Relaxed structures from a DFT study of a Ge dangling bond (backed by three Ge) near the interface of SiO2 on Ge(001)

They can include metastable forms and reference structures, such as a clean host or a free molecule. Learned potentials proposed many of the starting structures, and made any amorphous part.

A reaction's end (FGe96H4O71Si30, net moment 1 μB), relaxed in r2SCAN:
202
Lattice="11.3532 0 0 0 11.3532 0 -0.0758 -0.4005 28.642" pbc="T T T"
O 11.337 5.703 0.37
O 5.646 11.222 0.363
Ge 9.832 10.121 0.627
Ge 6.932 6.863 0.814
Ge 10.27 4.383 0.882
Ge 3.646 3.691 1.05
Ge 4.509 10.049 1.034
Ge 6.694 1.121 1.054
Ge 2.001 1.846 1.096
Ge 1.139 6.797 1.149
Ge 8.426 5.457 2.164
Ge 11.17 8.583 2.151
Ge 0.052 2.74 2.29
Ge 5.647 8.339 2.313
Ge 8.441 11.274 2.268
Ge 5.456 2.726 2.373
Ge 2.707 5.466 2.433
Ge 2.857 11.292 2.365
Ge 9.816 7.022 3.579
Ge 1.331 9.839 3.645
Ge 9.897 1.327 3.657
Ge 7.023 4.107 3.669
Ge 4.189 6.941 3.712
Ge 7.094 9.776 3.714
Ge 4.219 1.266 3.883
Ge 1.319 4.112 3.881
Ge 8.456 2.712 5.097
Ge 5.636 5.542 5.118
Ge 11.219 5.617 5.111
Ge 2.743 8.393 5.079
Ge 8.476 8.362 5.132
Ge 11.297 11.248 5.101
Ge 2.77 2.69 5.242
Ge 5.669 11.177 5.179
Ge 9.834 4.168 6.53
Ge 1.335 6.988 6.538
Ge 7.034 6.964 6.545
Ge 4.172 9.781 6.537
Ge 9.894 9.804 6.532
Ge 1.328 1.277 6.59
Ge 7.074 1.283 6.559
Ge 4.221 4.137 6.574
Ge 11.269 2.744 7.944
Ge 5.598 8.368 7.944
Ge 5.635 2.701 7.976
Ge 2.771 5.558 7.953
Ge 8.433 5.554 7.98
Ge 11.296 8.402 7.982
Ge 2.762 11.207 7.97
Ge 8.477 11.211 7.963
Ge 4.193 1.273 9.378
Ge 9.88 1.308 9.357
Ge 1.358 4.13 9.38
Ge 7.04 4.126 9.405
Ge 4.195 6.963 9.377
Ge 9.865 6.97 9.398
Ge 1.353 9.815 9.415
Ge 7.015 9.793 9.357
Ge 11.283 -0.08 10.798
Ge 2.773 2.688 10.8
Ge 8.464 2.686 10.789
Ge 5.602 5.54 10.803
Ge 11.299 5.546 10.805
Ge 2.799 8.393 10.789
Ge 8.425 8.4 10.797
Ge 5.603 11.198 10.792
Ge 7.04 1.254 12.187
Ge 4.207 4.097 12.215
Ge 9.896 4.079 12.206
Ge 1.383 6.993 12.188
Ge 7.005 6.976 12.226
Ge 9.819 9.88 12.184
Ge 1.356 1.289 12.264
Ge 4.188 9.8 12.251
Ge 11.308 8.499 13.501
Ge 5.654 2.653 13.605
Ge 2.787 5.54 13.596
Ge 8.445 5.503 13.55
Ge 2.742 -0.171 13.691
Ge 8.399 -0.117 13.696
Ge 11.287 2.685 13.706
Ge 5.577 8.378 13.695
Ge 9.928 6.98 14.783
Ge 4.191 1.274 15.041
Ge 7.083 4.069 15.003
Ge 9.84 1.268 15.15
Ge 1.335 4.205 15.066
Ge 4.138 6.968 15.108
Ge 1.342 9.755 15.146
Ge 6.991 9.77 15.149
Ge 0.367 6.167 16.199
Ge 3.05 3.009 16.299
Ge 5.482 5.31 16.326
Ge 8.724 8.436 16.261
Ge 8.799 3.062 16.426
Ge 2.237 7.849 16.411
Ge 5.572 -0.101 16.526
Ge 10.992 10.929 16.523
H 9.877 4.133 16.573
O 9.971 9.522 16.842
O 4.228 4.196 16.901
O 6.673 0.96 17.406
O 8.331 7.573 17.744
O 2.453 2.325 17.832
O 6.425 5.704 17.791
O 10.852 6.024 17.751
O 4.619 10.458 17.876
H 3.08 10.528 18.024
O 8.378 2.738 18.127
O 5.818 8.18 18.088
F 2.138 10.399 18.122
O 11.063 0.13 18.209
Si 6.972 7.083 18.44
Si 7.075 1.933 18.642
O 1.298 4.521 18.724
O 5.883 2.944 19.012
Si 5.206 9.377 18.969
Si 2.217 3.262 19.124
Si 0.163 5.584 19.155
O 8.898 10.463 19.417
Si 10.496 10.743 19.535
O 3.572 3.885 19.715
O 11.129 9.286 19.825
O 0.83 6.883 19.859
O 4.07 8.793 19.931
O 6.338 10.052 19.86
O 7.352 1.109 19.997
O 10.42 4.893 20.104
O 7.258 7.035 20.052
Si 5.092 3.723 20.163
O 1.557 2.406 20.325
Si 7.624 10.901 20.289
O 5.614 5.206 20.442
Si 0.523 8.212 20.733
O 10.778 0.351 20.806
Si 6.883 5.883 21.142
O 9.542 2.637 21.23
Si 9.585 4.251 21.319
O 8.085 4.819 21.262
Si 3.415 8.375 21.345
O 1.887 8.882 21.3
O 3.375 6.754 21.488
O 5.17 2.991 21.608
O 1.664 4.541 21.829
Si 10.421 1.456 21.919
Si 1.606 2.894 21.873
O 7.851 10.659 21.86
O 11.065 7.716 22.06
Si 2.651 5.681 22.474
O 0.363 2.163 22.576
O 6.468 6.383 22.637
O 4.218 9.084 22.563
O 2.895 2.412 22.703
O 10.316 4.624 22.72
Si 4.249 3.267 22.915
O 9.659 0.714 23.141
Si 8.177 0.094 23.232
O 3.845 4.823 23.17
O 7.163 1.333 23.445
O 1.738 6.578 23.467
Si 0.345 7.425 23.531
O 4.867 0.137 23.578
Si 4.359 9.992 23.9
O 8.312 5.344 24.127
O 5.05 2.715 24.184
Si 9.902 5.17 24.177
Si 7.053 6.329 24.16
O 0.612 8.853 24.227
Si 5.776 1.28 24.266
O 10.649 6.581 24.417
O 7.966 10.398 24.442
O 7.549 7.817 24.518
O 2.91 10.152 24.579
O 5.488 9.366 24.892
Si 7.087 9.232 25.136
Si 1.628 9.494 25.291
O 10.22 4.165 25.408
O 6.123 5.752 25.379
O 6.074 1.021 25.843
O 8.288 2.466 26.067
O 2.192 8.312 26.246
O 0.815 10.584 26.184
Si 9.198 3.711 26.584
H 9.633 7.894 26.639
O 7.47 9.225 26.72
Si 6.872 2.08 26.776
Si 6.532 5.008 26.785
O 6.009 3.47 26.855
O 8.165 4.942 26.929
Si 8.647 8.484 27.569
Si 2.44 8.356 27.836
Si 0.814 10.863 27.785
O 9.943 3.253 27.934
O 1.681 0.845 28.066
O 5.936 5.796 28.078
O 7.216 1.499 28.229
O 3.944 8.823 28.181
H 3.93 3.645 28.258
O 2.086 6.916 28.44
O 10.743 -0.314 28.529
O 1.454 9.509 28.467
O 8.088 7.413 28.624

A reaction's end (FGe96H4O71Si30, net moment 1 μB), relaxed in r2SCAN:
202
Lattice="11.3532 0 0 0 11.3532 0 -0.0758 -0.4005 28.642" pbc="T T T"
O 11.341 5.695 0.367
O 5.647 11.22 0.363
Ge 9.832 10.11 0.639
Ge 6.938 6.859 0.803
Ge 10.27 4.375 0.868
Ge 4.512 10.046 1.036
Ge 6.697 1.118 1.051
Ge 2.006 1.843 1.102
Ge 3.649 3.688 1.05
Ge 1.139 6.787 1.156
Ge 8.427 5.449 2.156
Ge 11.169 8.572 2.156
Ge 0.051 2.734 2.285
Ge 5.651 8.332 2.307
Ge 8.437 11.266 2.27
Ge 5.459 2.721 2.371
Ge 2.707 5.457 2.436
Ge 2.858 11.286 2.369
Ge 9.815 7.012 3.578
Ge 1.332 9.83 3.645
Ge 9.898 1.32 3.653
Ge 7.025 4.102 3.665
Ge 4.192 6.934 3.708
Ge 7.093 9.769 3.714
Ge 4.221 1.262 3.882
Ge 1.316 4.104 3.88
Ge 8.457 2.706 5.093
Ge 5.637 5.535 5.115
Ge 11.219 5.611 5.108
Ge 2.747 8.385 5.078
Ge 8.476 8.355 5.129
Ge 11.295 11.239 5.097
Ge 2.77 2.684 5.24
Ge 5.67 11.173 5.177
Ge 9.836 4.161 6.526
Ge 1.336 6.98 6.535
Ge 7.035 6.958 6.541
Ge 4.174 9.775 6.533
Ge 9.891 9.798 6.531
Ge 1.331 1.264 6.582
Ge 7.073 1.278 6.557
Ge 4.221 4.131 6.571
Ge 11.271 2.731 7.931
Ge 5.602 8.364 7.939
Ge 5.634 2.696 7.974
Ge 8.435 5.549 7.973
Ge 2.77 5.55 7.951
Ge 11.298 8.398 7.979
Ge 2.765 11.198 7.965
Ge 8.472 11.206 7.964
Ge 4.193 1.264 9.374
Ge 9.881 1.305 9.35
Ge 1.361 4.108 9.371
Ge 7.041 4.125 9.398
Ge 4.195 6.964 9.367
Ge 9.866 6.965 9.392
Ge 1.355 9.812 9.412
Ge 7.009 9.792 9.362
Ge 11.286 -0.077 10.792
Ge 2.775 2.672 10.799
Ge 8.467 2.684 10.781
Ge 5.603 5.543 10.787
Ge 11.289 5.52 10.785
Ge 2.802 8.392 10.785
Ge 8.431 8.394 10.796
Ge 5.594 11.195 10.802
Ge 7.051 1.253 12.18
Ge 4.223 4.084 12.192
Ge 9.889 4.075 12.212
Ge 1.399 6.952 12.153
Ge 7.001 6.978 12.216
Ge 9.83 9.888 12.185
Ge 1.347 1.286 12.271
Ge 4.176 9.796 12.266
Ge 11.285 8.42 13.438
Ge 8.426 5.501 13.542
Ge 5.682 2.669 13.593
Ge 2.805 5.51 13.565
Ge 2.75 -0.141 13.7
Ge 8.396 -0.118 13.697
Ge 11.284 2.688 13.718
Ge 5.589 8.383 13.693
Ge 9.881 6.991 14.776
Ge 4.229 1.309 15.015
Ge 7.071 4.088 15.002
Ge 1.343 4.214 15.06
Ge 4.129 6.958 15.06
Ge 9.813 1.28 15.155
Ge 6.974 9.803 15.156
Ge 1.78 10.215 15.735
Ge 0.312 6.165 16.168
Ge 3.063 3.02 16.298
Ge 5.471 5.331 16.332
Ge 2.167 7.851 16.256
Ge 8.718 8.488 16.26
Ge 8.784 3.086 16.434
Ge 5.558 -0.078 16.553
H 9.881 4.142 16.571
Ge 10.987 10.988 16.561
O 10.063 9.501 16.767
H 2.709 10.838 16.791
O 4.221 4.22 16.92
O 6.701 1.021 17.343
O 6.476 5.731 17.749
O 2.44 2.333 17.819
O 10.87 6.078 17.759
O 8.296 7.685 17.766
O 4.671 10.517 17.909
F 2.597 7.925 17.957
O 8.386 2.761 18.14
O 5.73 8.147 18.13
O 11.164 0.106 18.268
Si 6.951 7.121 18.444
Si 7.071 1.949 18.623
O 1.294 4.531 18.706
O 5.877 2.958 18.992
Si 5.188 9.409 18.981
Si 2.202 3.266 19.115
Si 0.154 5.58 19.161
O 8.94 10.517 19.395
Si 10.533 10.745 19.579
O 3.559 3.865 19.723
O 11.136 9.271 19.842
O 6.415 9.992 19.832
O 0.786 6.84 19.942
O 7.318 1.1 19.967
O 7.279 7.026 20.045
O 4.093 8.915 20.033
O 10.393 4.844 20.059
Si 5.088 3.73 20.15
O 1.52 2.418 20.312
Si 7.644 10.904 20.266
O 5.604 5.221 20.405
Si 0.508 8.196 20.771
O 10.813 0.329 20.865
Si 6.878 5.873 21.122
O 9.539 2.612 21.24
O 8.065 4.788 21.243
Si 9.57 4.23 21.298
O 1.871 8.868 21.335
Si 3.41 8.389 21.383
O 3.383 6.761 21.48
O 5.193 3.014 21.602
O 1.662 4.548 21.822
O 7.891 10.684 21.839
Si 1.603 2.904 21.862
Si 10.431 1.454 21.954
O 11.03 7.741 22.098
Si 2.652 5.691 22.461
O 0.37 2.181 22.594
O 6.464 6.367 22.621
O 2.907 2.412 22.661
O 10.304 4.636 22.691
O 4.176 9.045 22.654
Si 4.253 3.273 22.899
Si 8.177 0.099 23.23
O 9.66 0.727 23.179
O 3.84 4.825 23.161
O 7.15 1.328 23.436
O 1.737 6.586 23.455
Si 0.342 7.427 23.548
O 4.856 0.125 23.587
Si 4.34 9.992 23.953
O 8.313 5.354 24.117
Si 7.044 6.325 24.144
O 5.039 2.711 24.173
Si 9.901 5.164 24.159
O 0.611 8.851 24.25
Si 5.765 1.276 24.261
O 10.66 6.562 24.433
O 7.949 10.393 24.428
O 7.518 7.818 24.508
O 2.898 10.186 24.644
O 5.476 9.383 24.948
Si 7.079 9.233 25.141
Si 1.614 9.496 25.32
O 10.212 4.141 25.379
O 6.12 5.739 25.365
O 6.065 1.021 25.839
O 8.283 2.455 26.061
O 0.781 10.57 26.214
O 2.177 8.305 26.265
Si 9.197 3.701 26.566
H 9.655 7.889 26.642
O 7.492 9.222 26.718
Si 6.867 2.076 26.772
Si 6.534 5.004 26.771
O 6.007 3.467 26.855
O 8.167 4.935 26.913
Si 8.664 8.478 27.567
Si 0.808 10.857 27.811
O 9.948 3.252 27.918
Si 2.439 8.352 27.851
O 1.683 0.837 28.074
O 5.942 5.799 28.064
O 7.215 1.495 28.225
O 3.944 8.824 28.184
H 3.933 3.643 28.259
O 2.098 6.912 28.46
O 1.454 9.504 28.489
O 10.748 -0.311 28.573
O 8.102 7.403 28.619

A reaction's end (FGe96H3O71Si30), relaxed in r2SCAN:
201
Lattice="11.3532 0 0 0 11.3532 0 -0.0758 -0.4005 28.642" pbc="T T T"
O 11.34 5.697 0.372
O 5.644 11.215 0.368
Ge 9.824 10.106 0.655
Ge 6.934 6.862 0.799
Ge 10.273 4.376 0.882
Ge 6.701 1.113 1.043
Ge 3.644 3.692 1.047
Ge 4.508 10.045 1.045
Ge 2.002 1.846 1.103
Ge 1.138 6.789 1.159
Ge 8.432 5.466 2.158
Ge 11.171 8.574 2.166
Ge 0.052 2.737 2.296
Ge 5.651 8.332 2.313
Ge 8.433 11.269 2.283
Ge 5.464 2.728 2.357
Ge 2.707 5.46 2.439
Ge 2.858 11.293 2.371
Ge 9.816 7.019 3.589
Ge 1.332 9.841 3.65
Ge 9.896 1.326 3.661
Ge 7.024 4.113 3.659
Ge 4.189 6.939 3.714
Ge 7.089 9.771 3.723
Ge 4.226 1.271 3.878
Ge 1.317 4.109 3.887
Ge 8.455 2.718 5.094
Ge 5.637 5.541 5.117
Ge 11.22 5.616 5.117
Ge 2.746 8.395 5.082
Ge 8.475 8.361 5.138
Ge 11.297 11.248 5.105
Ge 2.774 2.69 5.243
Ge 5.667 11.18 5.181
Ge 9.832 4.169 6.533
Ge 1.335 6.991 6.539
Ge 7.031 6.963 6.548
Ge 4.171 9.784 6.54
Ge 9.894 9.805 6.534
Ge 1.331 1.278 6.591
Ge 7.073 1.287 6.557
Ge 4.222 4.138 6.575
Ge 11.269 2.745 7.943
Ge 5.597 8.371 7.945
Ge 5.636 2.704 7.977
Ge 2.772 5.562 7.951
Ge 8.433 5.557 7.984
Ge 11.296 8.404 7.985
Ge 2.764 11.209 7.974
Ge 8.477 11.217 7.961
Ge 4.196 1.276 9.381
Ge 9.877 1.314 9.357
Ge 1.357 4.135 9.377
Ge 7.038 4.131 9.407
Ge 4.192 6.968 9.38
Ge 9.866 6.971 9.401
Ge 1.352 9.818 9.415
Ge 7.018 9.796 9.353
Ge 11.281 -0.074 10.794
Ge 2.774 2.698 10.796
Ge 8.463 2.694 10.793
Ge 5.602 5.547 10.804
Ge 11.3 5.545 10.808
Ge 2.794 8.397 10.792
Ge 8.425 8.404 10.797
Ge 5.612 11.201 10.791
Ge 7.045 1.259 12.193
Ge 4.206 4.102 12.213
Ge 9.895 4.083 12.215
Ge 1.381 6.991 12.192
Ge 7.005 6.982 12.226
Ge 4.195 9.801 12.242
Ge 9.82 9.886 12.181
Ge 1.351 1.303 12.251
Ge 11.287 8.492 13.5
Ge 5.644 2.647 13.606
Ge 2.799 5.543 13.599
Ge 8.442 5.511 13.557
Ge 2.753 -0.146 13.657
Ge 8.41 -0.108 13.703
Ge 11.291 2.69 13.715
Ge 5.588 8.39 13.695
Ge 9.901 6.994 14.814
Ge 4.181 1.271 15.045
Ge 7.085 4.056 14.994
Ge 1.34 4.21 15.07
Ge 4.181 6.948 15.108
Ge 1.335 9.794 15.084
Ge 6.981 9.806 15.146
Ge 9.849 1.274 15.172
Ge 0.337 6.153 16.207
Ge 3.048 3.008 16.311
Ge 5.509 5.292 16.343
Ge 2.209 7.841 16.271
Ge 8.694 8.478 16.281
Ge 8.791 3.065 16.44
Ge 5.529 -0.113 16.538
Ge 11.024 10.917 16.515
H 9.87 4.135 16.598
O 9.989 9.527 16.838
O 4.222 4.207 16.898
O 6.619 1.024 17.347
O 2.444 2.334 17.843
O 6.511 5.67 17.77
O 10.841 6.07 17.771
O 8.239 7.705 17.79
O 4.6 10.426 17.831
F 2.507 8.252 17.945
O 8.359 2.726 18.134
O -0.006 -0.003 18.209
O 5.637 8.03 18.155
Si 6.922 7.08 18.469
Si 7.021 1.952 18.614
O 1.23 4.493 18.726
Si 5.176 9.372 18.931
O 5.854 2.992 18.98
Si 2.202 3.277 19.133
Si 0.126 5.58 19.176
O 9 10.671 19.312
Si 10.602 10.754 19.528
O 6.506 9.965 19.61
O 3.547 3.958 19.679
O 0.801 6.844 19.917
O 11.068 9.249 19.879
O 7.242 1.101 19.961
Si 5.059 3.753 20.14
O 10.359 4.888 20.096
O 7.278 7.004 20.067
O 4.154 8.974 20.092
Si 7.66 10.911 20.17
O 1.597 2.415 20.358
O 5.595 5.224 20.454
O 10.913 0.373 20.782
Si 0.511 8.189 20.765
O 9.553 2.607 21.212
Si 6.878 5.866 21.16
Si 9.559 4.223 21.323
O 8.046 4.763 21.289
O 1.874 8.887 21.292
Si 3.412 8.411 21.394
O 3.383 6.781 21.477
O 5.116 2.982 21.564
O 7.868 10.628 21.742
O 1.676 4.557 21.845
Si 10.458 1.442 21.899
Si 1.616 2.911 21.905
O 11.067 7.707 22.103
Si 2.676 5.702 22.47
O 0.362 2.182 22.593
O 10.297 4.609 22.718
O 6.474 6.373 22.656
O 4.138 9.045 22.697
O 2.888 2.434 22.765
Si 4.259 3.277 22.909
Si 8.177 0.046 23.131
O 9.668 0.652 23.071
O 3.876 4.84 23.154
O 7.17 1.289 23.359
O 1.775 6.592 23.481
O 4.853 0.136 23.571
Si 0.372 7.42 23.56
Si 4.331 10.014 23.974
O 5.111 2.723 24.144
Si 5.805 1.27 24.218
Si 9.915 5.162 24.183
O 8.328 5.362 24.15
Si 7.044 6.313 24.183
O 0.633 8.857 24.242
O 7.951 10.353 24.34
O 10.688 6.555 24.441
O 7.501 7.802 24.574
O 2.899 10.225 24.681
O 5.478 9.409 24.958
Si 7.082 9.25 25.136
Si 1.614 9.509 25.33
O 10.23 4.149 25.409
O 6.118 5.703 25.389
O 6.116 1.001 25.791
O 8.311 2.446 26.057
O 0.758 10.565 26.224
O 2.179 8.314 26.269
Si 9.21 3.693 26.584
H 9.66 7.923 26.639
O 7.527 9.309 26.703
Si 6.895 2.045 26.755
Si 6.534 4.968 26.794
O 6.02 3.425 26.861
O 8.166 4.912 26.939
Si 8.659 8.509 27.557
Si 0.797 10.856 27.821
O 9.954 3.237 27.938
Si 2.437 8.355 27.856
O 1.67 0.84 28.076
O 5.931 5.744 28.093
O 7.236 1.445 28.202
O 3.943 8.818 28.194
H 3.913 3.648 28.253
O 2.09 6.913 28.458
O 1.454 9.506 28.496
O 10.742 -0.315 28.591
O 8.049 7.411 28.553

A reaction's end (FGe96H4O71Si30, net moment 1 μB), relaxed in HSE06:
202
Lattice="11.3532 0 0 0 11.3532 0 -0.0758 -0.4005 28.642" pbc="T T T"
O 8.137 7.848 0
O 11.318 5.71 0.39
O 5.635 11.218 0.38
Ge 9.842 10.116 0.626
Ge 6.927 6.867 0.813
Ge 10.265 4.384 0.89
Ge 4.506 10.043 1.044
Ge 6.686 1.116 1.053
Ge 1.996 1.844 1.099
Ge 3.644 3.685 1.054
Ge 1.135 6.796 1.142
Ge 8.421 5.46 2.166
Ge 11.171 8.58 2.154
Ge 0.048 2.739 2.294
Ge 5.643 8.332 2.322
Ge 8.439 11.269 2.262
Ge 5.451 2.718 2.379
Ge 2.703 5.465 2.427
Ge 2.85 11.287 2.366
Ge 9.811 7.022 3.579
Ge 1.325 9.838 3.649
Ge 9.889 1.326 3.654
Ge 7.016 4.107 3.667
Ge 4.18 6.937 3.715
Ge 7.093 9.774 3.714
Ge 4.21 1.262 3.886
Ge 1.315 4.113 3.88
Ge 8.448 2.711 5.094
Ge 5.627 5.537 5.117
Ge 11.211 5.617 5.108
Ge 2.735 8.39 5.08
Ge 8.471 8.359 5.133
Ge 11.287 11.246 5.099
Ge 2.763 2.689 5.241
Ge 5.664 11.172 5.177
Ge 9.827 4.165 6.526
Ge 1.326 6.984 6.537
Ge 7.026 6.96 6.542
Ge 4.165 9.777 6.534
Ge 9.886 9.801 6.532
Ge 1.319 1.274 6.588
Ge 7.066 1.281 6.556
Ge 4.214 4.133 6.574
Ge 11.259 2.74 7.94
Ge 2.761 5.554 7.95
Ge 5.589 8.363 7.94
Ge 5.626 2.696 7.974
Ge 8.424 5.549 7.976
Ge 11.287 8.398 7.981
Ge 2.754 11.201 7.965
Ge 8.467 11.209 7.961
Ge 4.183 1.267 9.373
Ge 9.871 1.304 9.355
Ge 1.348 4.124 9.376
Ge 7.03 4.121 9.402
Ge 4.186 6.958 9.374
Ge 9.854 6.965 9.393
Ge 1.344 9.81 9.411
Ge 7.003 9.79 9.352
Ge 11.273 -0.086 10.794
Ge 2.762 2.681 10.793
Ge 8.453 2.68 10.786
Ge 5.591 5.534 10.798
Ge 11.289 5.54 10.799
Ge 2.787 8.386 10.784
Ge 8.413 8.395 10.789
Ge 5.59 11.193 10.789
Ge 7.029 1.247 12.184
Ge 4.195 4.087 12.207
Ge 9.886 4.073 12.201
Ge 1.372 6.985 12.182
Ge 6.993 6.974 12.217
Ge 4.172 9.795 12.246
Ge 9.807 9.872 12.177
Ge 1.347 1.283 12.259
Ge 8.432 5.5 13.539
Ge 11.296 8.489 13.493
Ge 5.639 2.645 13.601
Ge 2.775 5.528 13.585
Ge 2.727 -0.178 13.69
Ge 8.388 -0.127 13.688
Ge 11.275 2.677 13.699
Ge 5.563 8.373 13.684
Ge 9.918 6.969 14.777
Ge 4.179 1.263 15.042
Ge 7.068 4.071 14.99
Ge 9.829 1.26 15.14
Ge 1.326 4.192 15.057
Ge 4.125 6.957 15.089
Ge 1.315 9.752 15.137
Ge 6.976 9.762 15.137
Ge 0.355 6.148 16.193
Ge 8.705 8.426 16.247
Ge 3.037 2.999 16.3
Ge 5.465 5.308 16.319
Ge 8.788 3.063 16.403
Ge 2.217 7.836 16.376
Ge 5.576 -0.102 16.526
H 9.875 4.132 16.53
Ge 10.967 10.916 16.52
O 9.923 9.534 16.828
O 4.221 4.184 16.869
O 6.671 0.969 17.392
O 8.306 7.543 17.713
O 2.446 2.339 17.838
O 6.383 5.709 17.789
O 10.864 6.008 17.754
O 4.642 10.464 17.885
F 2.169 10.477 18.011
H 3.116 10.564 17.978
O 8.369 2.747 18.101
O 5.817 8.187 18.104
O 11.06 0.106 18.203
Si 6.957 7.074 18.436
Si 7.083 1.932 18.629
O 1.309 4.527 18.745
O 5.892 2.929 19.027
Si 5.215 9.385 18.983
Si 2.235 3.273 19.134
Si 0.172 5.587 19.162
O 8.913 10.442 19.438
Si 10.505 10.741 19.543
O 3.594 3.904 19.696
O 0.829 6.893 19.858
O 4.08 8.807 19.948
O 11.148 9.296 19.85
O 6.349 10.057 19.87
O 7.383 1.102 19.972
O 7.261 7.022 20.042
O 10.439 4.899 20.12
Si 5.101 3.715 20.17
O 1.603 2.412 20.344
Si 7.638 10.9 20.291
O 5.642 5.184 20.466
Si 0.536 8.212 20.747
O 10.787 0.371 20.795
Si 6.904 5.883 21.148
O 9.555 2.649 21.242
Si 9.606 4.26 21.335
O 8.113 4.835 21.276
O 1.901 8.879 21.307
Si 3.429 8.381 21.359
O 3.392 6.762 21.509
O 5.143 2.975 21.609
O 1.691 4.542 21.843
Si 10.434 1.463 21.917
Si 1.625 2.898 21.89
O 7.854 10.674 21.863
O 11.088 7.714 22.075
Si 2.671 5.684 22.49
O 0.374 2.167 22.573
O 6.496 6.393 22.639
O 4.225 9.094 22.574
O 2.892 2.417 22.747
O 10.331 4.626 22.738
Si 4.251 3.267 22.929
O 9.671 0.715 23.134
Si 8.191 0.099 23.234
O 3.863 4.825 23.181
O 7.178 1.333 23.458
O 1.756 6.576 23.481
Si 0.368 7.424 23.544
O 4.878 0.146 23.583
Si 4.372 10.004 23.907
O 8.333 5.364 24.138
O 5.07 2.72 24.185
Si 9.919 5.176 24.192
Si 7.07 6.339 24.163
O 0.634 8.854 24.233
Si 5.789 1.285 24.27
O 10.675 6.58 24.432
O 7.984 10.399 24.437
O 7.553 7.826 24.525
O 2.925 10.166 24.585
O 5.505 9.383 24.893
Si 7.101 9.243 25.137
Si 1.645 9.504 25.294
O 10.223 4.168 25.422
O 6.14 5.758 25.378
O 6.079 1.03 25.846
O 8.291 2.469 26.082
O 2.212 8.326 26.246
O 0.827 10.59 26.181
Si 9.199 3.714 26.593
H 9.619 7.866 26.65
O 7.489 9.243 26.716
Si 6.872 2.089 26.782
Si 6.538 5.012 26.783
O 6.01 3.477 26.851
O 8.166 4.942 26.934
Si 8.647 8.488 27.573
Si 2.439 8.357 27.837
Si 0.818 10.866 27.78
O 9.936 3.26 27.946
O 1.673 0.85 28.071
O 5.944 5.792 28.078
O 7.195 1.51 28.236
O 3.94 8.8 28.209
H 3.932 3.635 28.26
O 2.057 6.92 28.423
O 10.746 -0.326 28.52
O 1.463 9.518 28.462
